Relaxed surfaces of Ca3RhC4 (C2/m)

Miller indices refer to the conventional cell with roughly a = 17.1 Å, b = 3.8 Å, c = 4.1 Å, beta = 96.5°. A slab's termination, or an adsorbate's site, needn't be the most stable one. Unless it was free, the lattice is the bulk crystal's, which may come from another functional.

A (001) slab (24 C, 18 Ca and 6 Rh atoms), relaxed in r2SCAN:
48
Lattice="7.4947 0 0 1.8737 8.5089 0 0 0 27.0896" pbc="T T F"
Ca 1.869 7.756 7.577
Ca 3.731 2.986 8.692
C 3.659 5.549 8.71
C 7.579 5.591 8.73
Ca 7.51 3.036 8.769
C 3.803 6.812 8.839
C 7.433 6.853 8.86
Rh 2.039 0.28 9.251
Rh 5.461 0.321 9.266
C 1.929 2.009 10.137
C 5.567 2.068 10.13
Ca 5.616 5.787 10.417
Ca 1.877 5.682 10.547
C 1.849 3.16 10.725
C 5.639 3.243 10.672
Ca 7.497 0.449 11.324
Ca 3.745 0.431 11.493
C 3.741 6.064 12.484
C 7.503 6.069 12.476
Ca 3.76 3.518 12.691
Ca 7.482 3.517 12.702
C 3.738 7.318 12.785
C 7.505 7.322 12.78
Rh 1.874 0.656 13.545
Rh 5.621 0.656 13.545
C 1.883 2.503 14.304
C 5.611 2.498 14.309
Ca 1.861 6.302 14.399
Ca 5.634 6.303 14.388
C 1.88 3.757 14.606
C 5.613 3.752 14.614
Ca 7.497 0.88 15.597
Ca 3.745 0.863 15.766
C 7.477 6.577 16.418
C 3.772 6.66 16.364
Ca 3.744 4.139 16.542
Ca 7.499 4.034 16.672
C 3.692 7.812 16.952
C 7.549 7.753 16.96
Rh 1.709 1.032 17.839
Rh 5.781 0.991 17.824
C 5.683 2.967 18.229
C 1.818 3.009 18.25
Ca 5.606 6.784 18.321
C 5.537 4.229 18.359
C 1.962 4.272 18.38
Ca 1.891 6.835 18.397
Ca 3.752 2.065 19.512

A (001) slab (12 C, 9 Ca and 3 Rh atoms), relaxed in r2SCAN with the first 8 atoms held:
24
Lattice="3.7474 0 0 1.8737 8.5089 0 0 0 26.1221" pbc="T T F"
Ca 3.747 0.437 11.533
C 3.747 6.056 12.501
Ca 3.747 3.553 12.64
C 3.747 7.305 12.819
Rh 1.874 0.656 13.545
C 1.874 2.516 14.27
Ca 1.874 6.268 14.449
C 1.874 3.765 14.589
Ca 1.874 7.876 7.499
C 3.747 5.61 8.674
Ca 3.747 3.076 8.774
C 3.747 6.876 8.909
Rh 1.874 0.324 9.334
C 1.874 2.094 10.212
Ca 1.874 5.805 10.517
C 1.874 3.309 10.66
Ca 3.747 0.907 15.693
C 3.747 6.696 16.392
Ca 3.747 4.084 16.694
C 3.747 7.86 16.972
Rh 1.874 1.069 17.82
C 1.874 3.091 18.241
C 1.874 4.352 18.35
Ca 1.874 6.886 18.31

A (111) slab (20 C, 15 Ca and 5 Rh atoms), relaxed in r2SCAN:
40
Lattice="5.5154 0 0 0.5985 8.6921 0 0 0 26.254" pbc="T T F"
C 5.071 1.142 7.548
Rh 0.854 7.98 7.582
C 4.682 2.357 7.694
Ca 3.617 8.013 7.738
Ca 1.894 2.462 7.778
C 1.544 6.115 7.836
C 1.865 4.905 8.131
Ca 4.674 4.82 8.197
C 2.517 0.563 10.241
C 2.166 1.809 10.264
Ca 4.867 1.8 10.277
Ca 1.076 7.365 10.294
Rh 3.827 7.41 10.433
C 4.797 4.284 10.735
C 4.493 5.541 10.695
Ca 2.097 4.278 10.795
Ca 2.322 1.221 12.861
C 5.138 1.21 12.89
C 6.06 8.651 12.883
Rh 1.233 6.795 13.127
Ca 3.991 6.795 13.127
C 2.245 3.688 13.364
Ca 5.062 3.677 13.393
C 1.922 4.938 13.371
C 2.587 0.613 15.519
Ca 5.287 0.619 15.459
C 3.49 8.049 15.559
Rh 4.155 6.18 15.821
Ca 2.516 3.097 15.977
C 5.218 3.088 15.99
C 4.867 4.335 16.013
Ca 1.391 6.225 15.96
Ca 2.71 0.077 18.057
C 0.602 8.684 18.123
C 0.923 7.475 18.418
Ca 5.49 2.436 18.476
Ca 4.366 5.577 18.516
C 2.702 2.54 18.56
C 2.313 3.756 18.706
Rh 1.613 5.609 18.672

A (100) slab (8 C, 6 Ca and 2 Rh atoms), relaxed in r2SCAN:
16
Lattice="3.7474 0 0 0 4.0469 0 0 0 29.4352" pbc="T T F"
C 1.874 1.72 7.55
Ca 0 3.736 7.621
C 1.874 1.173 8.715
Rh 1.874 0.197 10.451
Ca 0 2.215 10.544
C 1.874 3.33 12.239
C 1.874 2.881 13.45
Ca 0 0.767 13.489
Ca 1.874 2.73 15.946
C 0 0.617 15.986
C 0 0.167 17.197
Ca 1.874 1.282 18.891
Rh 0 3.301 18.984
C 0 2.325 20.72
Ca 1.874 3.808 21.814
C 0 1.777 21.885

A (310) slab (32 C, 24 Ca and 8 Rh atoms), relaxed in r2SCAN:
64
Lattice="8.0938 0 0 -0.9193 10.1564 0 0 0 27.5044" pbc="T T F"
Ca 2.527 2.419 7.919
Ca 6.593 2.36 7.888
Rh 1.596 9.772 7.878
C 0.889 0.436 8.508
C 4.154 0.448 8.456
Ca 3.273 7.551 8.778
Ca -0.6 7.679 8.779
C 4.71 1.412 9.131
C 6.482 4.506 9.101
C 0.383 1.442 9.162
C 2.465 4.52 9.184
C 6.04 5.59 9.613
C 1.962 5.546 9.749
Rh 5.239 7.185 10.539
Ca 0.449 3.541 10.61
Ca 4.567 3.518 10.585
Ca 2.655 0.253 10.737
Ca 6.689 0.32 10.747
Rh 1.125 7.092 10.701
C 0.15 8.542 11.647
C 4.256 8.562 11.567
C 2.483 2.452 12.108
C 6.51 2.476 12.138
Ca 3.191 6.048 12.172
Ca 7.128 6.01 12.182
C -0.312 9.526 12.329
C 3.757 9.488 12.307
C 2.04 3.477 12.756
C 6.062 3.482 12.813
Ca 4.554 1.446 13.656
Ca 0.51 1.457 13.664
Rh 1.118 4.985 13.705
Rh 5.137 4.958 13.8
Ca 1.701 8.497 13.849
Ca 5.745 8.485 13.84
C 0.193 6.461 14.692
C 4.215 6.466 14.748
C 6.567 0.417 15.176
C 2.498 0.455 15.198
Ca 3.064 3.895 15.332
Ca 7.221 3.933 15.322
C -0.254 7.467 15.367
C 3.772 7.49 15.397
C 1.999 1.381 15.938
C 6.105 1.4 15.858
Rh 5.13 2.851 16.804
Ca -0.434 9.623 16.758
Ca 3.6 9.69 16.767
Ca 1.688 6.425 16.919
Ca 5.806 6.402 16.895
Rh 1.017 2.758 16.965
C 4.293 4.397 17.756
C 0.215 4.353 17.892
C 3.79 5.423 18.32
C 5.872 8.501 18.343
C -0.227 5.437 18.403
C 1.545 8.531 18.373
Ca 6.855 2.264 18.726
Ca 2.982 2.392 18.726
C 2.101 9.495 19.048
C 5.366 9.507 18.996
Rh 4.659 0.171 19.627
Ca 3.729 7.524 19.586
Ca -0.338 7.583 19.617
